Relaxed structures from a DFT study of these cases:
- the sublimation Rh2(C5HF6N2)4(MeCN)2(s) → Rh2(C5HF6N2)4(MeCN)2(g) (C5HF6N2 has SMILES FC(F)(F)c1cc(C(F)(F)F)[n-]n1); molecular crystal, 1 formula unit per primitive cell
- the sublimation 1/2 Rh2(C5HF6N2)4(MeCN)2(s) → RhC12F12H5N5(g) (C5HF6N2 has SMILES FC(F)(F)c1cc(C(F)(F)F)[n-]n1); molecular crystal, 1 formula unit per primitive cell
- solid Rh2(C5HF6N2)4(MeCN)2 (C5HF6N2 has SMILES FC(F)(F)c1cc(C(F)(F)F)[n-]n1); molecular crystal, 1 formula unit per primitive cell
- gaseous Rh2(C5HF6N2)4(MeCN)2 (C5HF6N2 has SMILES FC(F)(F)c1cc(C(F)(F)F)[n-]n1); 1 formula unit per primitive cell
- gaseous RhC12F12H5N5, the monomer of Rh2(C5HF6N2)4(MeCN)2 (C5HF6N2 has SMILES FC(F)(F)c1cc(C(F)(F)F)[n-]n1); 1 formula unit per primitive cell

They can include metastable forms, forms that only their symmetry keeps from distorting, and reference structures, such as a clean host or a free molecule. Many lattices were held, and may come from another functional.

The crystal (RhC12F12H5N5), relaxed in rev-vdW-DF2 with the lattice free:
{"group": "P-1", "cell": {"a": 9.361, "b": 9.417, "c": 10.758, "alpha": 109.43, "beta": 102.27, "gamma": 92.53}, "sites": [["C", "2i", 0.062, 0.1413, 0.3786], ["C", "2i", 0.1358, 0.841, 0.9484], ["C", "2i", 0.1547, 0.2054, 0.638], ["C", "2i", 0.1677, 0.1452, 0.504], ["C", "2i", 0.2019, 0.5906, 0.2173], ["C", "2i", 0.2413, 0.8976, 0.0784], ["C", "2i", 0.2839, 0.1779, 0.7143], ["C", "2i", 0.2879, 0.6502, 0.3614], ["C", "2i", 0.3029, 0.5799, 0.4585], ["C", "2i", 0.3287, 0.2127, 0.8639], ["C", "2i", 0.4, 0.6842, 0.5732], ["C", "2i", 0.4533, 0.6716, 0.7093], ["F", "2i", 0.0349, 0.0017, 0.2783], ["F", "2i", 0.0702, 0.8189, 0.5954], ["F", "2i", 0.099, 0.6831, 0.1897], ["F", "2i", 0.1106, 0.2401, 0.3224], ["F", "2i", 0.1262, 0.4516, 0.1872], ["F", "2i", 0.2133, 0.2569, 0.9209], ["F", "2i", 0.288, 0.5768, 0.1277], ["F", "2i", 0.3708, 0.0887, 0.895], ["F", "2i", 0.3924, 0.7667, 0.8055], ["F", "2i", 0.3977, 0.2941, 0.2427], ["F", "2i", 0.4163, 0.5273, 0.7041], ["F", "2i", 0.4434, 0.3257, 0.9277], ["H", "2i", 0.0232, 0.8396, 0.9636], ["H", "2i", 0.0636, 0.2574, 0.6745], ["H", "2i", 0.1501, 0.913, 0.8888], ["H", "2i", 0.1525, 0.7244, 0.8918], ["H", "2i", 0.2525, 0.4689, 0.4466], ["N", "2i", 0.2971, 0.087, 0.5012], ["N", "2i", 0.3222, 0.9404, 0.1849], ["N", "2i", 0.368, 0.1072, 0.6305], ["N", "2i", 0.3703, 0.7875, 0.4158], ["N", "2i", 0.4394, 0.8083, 0.5457], ["Rh", "2i", 0.4387, 0.9819, 0.3867]]}

A free molecule (24 C, 24 F, 10 H, 10 N and 2 Rh atoms), relaxed in rev-vdW-DF2:
70
pbc="F F F"
H -2.433 1.767 -4.257
H -2.94 3.098 2.997
H 2.934 -3.097 -2.987
H 2.432 -1.756 4.265
H -4.052 -4.605 1.612
H -3.812 -5.094 -0.094
H -5.032 -3.849 0.317
H 4.165 4.444 -1.704
H 3.815 5.115 -0.081
H 5.043 3.825 -0.271
F -4.166 -0.29 -3.828
F -4.277 -0.586 -1.65
F -3.042 -1.921 -2.87
F 0.095 4.053 -2.21
F -0.477 3.661 -4.299
F 1.338 2.747 -3.452
F -4.469 -0.08 1.176
F -3.441 -0.858 2.945
F -4.647 0.976 3.099
F -0.1 4.562 0.621
F 0.92 3.836 2.417
F -0.973 4.942 2.606
F 0.099 -4.559 -0.607
F -0.93 -3.832 -2.397
F 0.962 -4.938 -2.596
F 4.453 0.098 -1.168
F 3.44 0.849 -2.958
F 4.652 -0.983 -3.075
F -0.104 -4.045 2.221
F -1.334 -2.738 3.475
F 0.485 -3.657 4.305
F 4.167 0.3 3.827
F 4.248 0.655 1.657
F 3.003 1.934 2.924
C -3.039 -3.215 0.417
C 3.054 3.196 -0.443
N -2.239 -2.386 0.297
N 2.239 2.385 -0.297
C -1.929 1.402 -3.37
C -2.33 2.455 2.374
C 2.324 -2.453 -2.365
C 1.928 -1.392 3.378
C -2.281 0.31 -2.572
C -0.779 1.915 -2.765
C -2.596 1.142 1.977
C -1.097 2.749 1.785
C 1.091 -2.746 -1.776
C 2.591 -1.14 -1.969
C 0.779 -1.909 2.772
C 2.276 -0.3 2.579
N -1.395 0.188 -1.56
N -0.473 1.173 -1.678
N -1.585 0.692 1.203
N -0.665 1.678 1.086
N 0.66 -1.674 -1.078
N 1.58 -0.688 -1.196
N 0.471 -1.168 1.686
N 1.39 -0.181 1.567
C -4.039 -4.249 0.571
C 4.076 4.202 -0.635
C -3.433 -0.62 -2.726
C 0.042 3.087 -3.176
C -3.779 0.296 2.296
C -0.313 4.013 1.855
C 0.306 -4.009 -1.842
C 3.775 -0.295 -2.289
C -0.041 -3.08 3.187
C 3.416 0.644 2.742
Rh -0.806 -0.859 0.106
Rh 0.801 0.864 -0.099

A free molecule (24 C, 24 F, 10 H, 10 N and 2 Rh atoms), relaxed in rev-vdW-DF2:
70
pbc="F F F"
H -2.41 1.774 -4.282
H -2.928 3.146 2.943
H 2.935 -3.143 -2.956
H 2.399 -1.782 4.26
H -4.899 -3.821 1.21
H -3.613 -5.067 1.19
H -4.418 -4.586 -0.336
H 4.106 4.6 -1.541
H 3.829 5.065 0.166
H 5.055 3.823 -0.236
F -4.186 -0.239 -3.827
F -4.255 -0.601 -1.658
F -3.044 -1.898 -2.94
F 0.157 4.031 -2.249
F -0.43 3.64 -4.333
F 1.374 2.7 -3.492
F -4.473 -0.047 1.152
F -3.452 -0.8 2.937
F -4.654 1.04 3.056
F -0.061 4.574 0.58
F 0.948 3.83 2.375
F -0.93 4.962 2.564
F 0.038 -4.569 -0.63
F -0.948 -3.807 -2.431
F 0.924 -4.95 -2.609
F 4.469 0.049 -1.14
F 3.484 0.791 -2.948
F 4.677 -1.057 -3.032
F 0.427 -3.667 4.286
F -0.144 -4.043 2.195
F -1.377 -2.731 3.441
F 4.163 0.248 3.828
F 4.243 0.621 1.661
F 3.016 1.903 2.942
C -3.057 -3.193 0.439
C 3.062 3.197 -0.389
N -2.26 -2.366 0.289
N 2.258 2.368 -0.294
C -1.909 1.405 -3.394
C -2.32 2.493 2.328
C 2.325 -2.489 -2.344
C 1.9 -1.411 3.372
C -2.274 0.321 -2.592
C -0.752 1.905 -2.792
C -2.596 1.179 1.94
C -1.082 2.771 1.743
C 1.08 -2.765 -1.771
C 2.602 -1.178 -1.95
C 0.749 -1.915 2.762
C 2.262 -0.32 2.577
N -1.387 0.19 -1.582
N -0.454 1.163 -1.704
N -1.585 0.713 1.176
N -0.656 1.69 1.055
N 0.652 -1.685 -1.083
N 1.585 -0.711 -1.194
N 0.451 -1.167 1.677
N 1.38 -0.189 1.564
C -4.052 -4.224 0.636
C 4.069 4.229 -0.507
C -3.432 -0.602 -2.75
C 0.086 3.062 -3.21
C -3.785 0.345 2.267
C -0.283 4.026 1.813
C 0.275 -4.014 -1.857
C 3.799 -0.35 -2.263
C -0.084 -3.082 3.166
C 3.413 0.61 2.747
Rh -0.815 -0.852 0.09
Rh 0.811 0.854 -0.114

A free molecule (12 C, 12 F, 5 H, 5 N and 1 Rh atoms, net moment 1 μB), relaxed in rev-vdW-DF2:
35
pbc="F F F"
H 2.772 3.498 0.938
H -5.079 -0.991 -1.042
H 4.448 -2.962 0.774
H 3.459 -3.901 1.933
H 4.091 -2.289 2.394
F 3.7 2.622 -2.73
F 3.218 4.451 -1.607
F 1.756 3.593 -3.013
F -3.264 -3.986 0.883
F -2.941 -4.349 -1.253
F -4.918 -3.692 -0.543
F 1.338 2.291 3.23
F 2.453 0.439 2.882
F 0.276 0.461 2.586
F -2.688 2.336 -0.262
F -3.057 1.909 -2.381
F -4.721 1.82 -0.949
C 2.492 -2.262 1.051
N 1.423 1.348 -1.209
N -1.924 -1.683 -0.397
N 1.531 -1.749 0.649
C 2.27 2.685 0.425
C -4.012 -0.997 -0.85
C 2.133 2.47 -0.952
C -3.197 -2.097 -0.544
C 1.591 1.605 0.987
C -3.133 0.094 -0.851
N 1.099 0.839 -0.031
N -1.894 -0.359 -0.591
Rh -0.045 -0.762 0.054
C 3.687 -2.891 1.565
C 2.689 3.276 -2.072
C -3.575 -3.527 -0.367
C 1.418 1.219 2.402
C -3.396 1.539 -1.111

A free molecule (12 C, 12 F, 5 H, 5 N and 1 Rh atoms, net moment 1 μB), relaxed in rev-vdW-DF2:
35
pbc="F F F"
H 0.036 2.814 -2.838
H 2.993 -0.822 4.049
H -4.116 -3.794 -2.151
H -3.01 -3.505 -3.527
H -4.104 -2.203 -2.97
F -2.378 4.076 -2.469
F -3.168 3.562 -0.481
F -3.835 2.442 -2.241
F 1.73 2.892 3.749
F 3.323 2.764 2.254
F 3.595 1.826 4.227
F 2.613 0.942 -1.191
F 1.949 0.543 -3.237
F 1.643 -0.974 -1.658
F 2.319 -3.468 1.695
F 1.155 -3.363 3.535
F 0.153 -3.03 1.575
C -2.465 -2.572 -1.73
N -1.741 1.003 -0.69
N 1.246 0.771 1.701
N -1.658 -2.18 -0.993
C -0.358 2.093 -2.131
C 2.351 -0.517 3.229
C -1.608 2.08 -1.497
C 2.114 0.775 2.735
C 0.265 0.947 -1.64
C 1.562 -1.311 2.405
N -0.602 0.342 -0.78
N 0.922 -0.5 1.502
Rh -0.357 -1.3 0.225
C -3.479 -3.047 -2.645
C -2.738 3.032 -1.662
C 2.683 2.06 3.231
C 1.609 0.39 -1.926
C 1.355 -2.766 2.345

A free molecule (12 C, 12 F, 5 H, 5 N and 1 Rh atoms, net moment 3 μB), relaxed in rev-vdW-DF2:
35
pbc="F F F"
H 2.598 3.9 -0.046
H -4.394 -1.526 0.054
H 2.558 -3.469 3.701
H 1.043 -2.603 4.109
H 2.594 -1.707 4.034
F 2.553 3.3 -3.887
F 1.964 4.914 -2.514
F 0.43 3.675 -3.491
F -4.124 -2.031 -3.599
F -3.541 0.08 -3.712
F -5.219 -0.532 -2.425
F 2.83 2.512 2.291
F 3.343 0.454 1.709
F 1.292 0.938 2.313
F -1.277 -3.062 1.825
F -1.101 -0.929 2.305
F -3.064 -1.918 2.401
C 1.772 -2.24 2.19
N 1.294 1.443 -1.866
N -1.724 -1.004 -1.857
N 1.555 -1.974 1.08
C 2.202 2.971 -0.442
C -3.404 -1.405 -0.371
C 1.717 2.705 -1.746
C -3.05 -1.085 -1.704
C 2.037 1.766 0.212
C -2.183 -1.51 0.266
N 1.492 0.858 -0.668
N -1.185 -1.268 -0.651
Rh 0.834 -1.061 -0.625
C 2.008 -2.524 3.586
C 1.659 3.64 -2.91
C -3.971 -0.884 -2.862
C 2.37 1.423 1.617
C -1.91 -1.846 1.685

A free molecule (12 C, 12 F, 5 H, 5 N and 1 Rh atoms, net moment 3 μB), relaxed in rev-vdW-DF2:
35
pbc="F F F"
H 0.149 3.581 -3.222
H -3.425 -3.433 2.604
H 5.113 -0.24 0.913
H 4.694 1.28 1.765
H 4.444 1.146 -0.009
F 4.031 2.648 -2.306
F 2.855 3.696 -3.849
F 3.38 1.578 -4.104
F -3.74 0.577 2.683
F -2.275 0.006 4.209
F -4.135 -1.15 3.991
F -2.416 0.899 -1.437
F -2.413 2.932 -2.297
F -1.974 2.628 -0.164
F -2.375 -5.391 0.97
F -1.89 -4.378 -0.924
F -0.295 -4.833 0.509
C 3.06 0.118 1.142
N 1.708 1.099 -1.647
N -1.554 -0.97 1.477
N 1.959 -0.248 1.238
C 0.447 2.734 -2.613
C -2.721 -2.78 2.1
C 1.72 2.136 -2.498
C -2.502 -1.413 2.322
C -0.335 1.978 -1.758
C -1.824 -3.111 1.078
N 0.447 1.013 -1.181
N -1.134 -2.009 0.722
Rh 0.138 -0.399 0.237
C 4.406 0.602 0.949
C 2.986 2.511 -3.188
C -3.16 -0.495 3.296
C -1.776 2.112 -1.417
C -1.595 -4.423 0.409
